Relaxed crystal structures

Sn3SbTe6 (P21/m), relaxed in r2SCAN+rVV10:
{"group": "P2_1/m", "cell": {"a": 14.488, "b": 4.228, "c": 12.887, "beta": 123.32}, "sites": [["Sn", "2e", -0.0089, 0.25, 0.1408], ["Sn", "2e", 0.3537, 0.25, 0.8993], ["Sn", "2e", 0.7773, 0.25, 0.5305], ["Sb", "2e", 0.3774, 0.25, 0.3178], ["Te", "2e", 0.1733, 0.25, 0.9505], ["Te", "2e", 0.416, 0.25, 0.559], ["Te", "2e", 0.5549, 0.25, 0.9007], ["Te", "2e", 0.7558, 0.25, 0.2847], ["Te", "2e", 0.7944, 0.25, 0.7775], ["Te", "2e", 1.0545, 0.25, 0.3966]]}

Ge3AsTe6 (P21/m), relaxed in r2SCAN+rVV10:
{"group": "P2_1/m", "cell": {"a": 12.968, "b": 4.062, "c": 12.81, "beta": 121.11}, "sites": [["Ge", "2e", 0.004, 0.25, 0.1632], ["Ge", "2e", 0.3544, 0.25, 0.9245], ["Ge", "2e", 0.7908, 0.25, 0.5238], ["As", "2e", 0.375, 0.25, 0.3413], ["Te", "2e", 0.1491, 0.25, 0.9599], ["Te", "2e", 0.3911, 0.25, 0.5557], ["Te", "2e", 0.5564, 0.25, 0.8973], ["Te", "2e", 0.749, 0.25, 0.2784], ["Te", "2e", 0.7887, 0.25, 0.76], ["Te", "2e", 1.0022, 0.25, 0.3713]]}

SbSi3Te6 (P21/m), relaxed in r2SCAN+rVV10:
{"group": "P2_1/m", "cell": {"a": 14.471, "b": 3.865, "c": 12.559, "beta": 125.75}, "sites": [["Si", "2e", -0.0204, 0.25, 0.1674], ["Si", "2e", 0.3662, 0.25, 0.8927], ["Si", "2e", 0.7766, 0.25, 0.5276], ["Sb", "2e", 0.3308, 0.25, 0.2868], ["Te", "2e", 0.1705, 0.25, 0.9261], ["Te", "2e", 0.3912, 0.25, 0.544], ["Te", "2e", 0.5591, 0.25, 0.9169], ["Te", "2e", 0.7446, 0.25, 0.287], ["Te", "2e", 0.8499, 0.25, 0.8034], ["Te", "2e", 1.0652, 0.25, 0.4136]]}

Si3AsTe6 (P21/m), relaxed in r2SCAN+rVV10:
{"group": "P2_1/m", "cell": {"a": 13.974, "b": 3.816, "c": 12.208, "beta": 120.6}, "sites": [["Si", "2e", 0.0194, 0.25, 0.1854], ["Si", "2e", 0.3759, 0.25, 0.8926], ["Si", "2e", 0.7672, 0.25, 0.5157], ["As", "2e", 0.3623, 0.25, 0.3266], ["Te", "2e", 0.1231, 0.25, 0.9192], ["Te", "2e", 0.3992, 0.25, 0.5584], ["Te", "2e", 0.5733, 0.25, 0.9202], ["Te", "2e", 0.7441, 0.25, 0.2769], ["Te", "2e", 0.7991, 0.25, 0.7674], ["Te", "2e", 0.0741, 0.25, 0.4224]]}
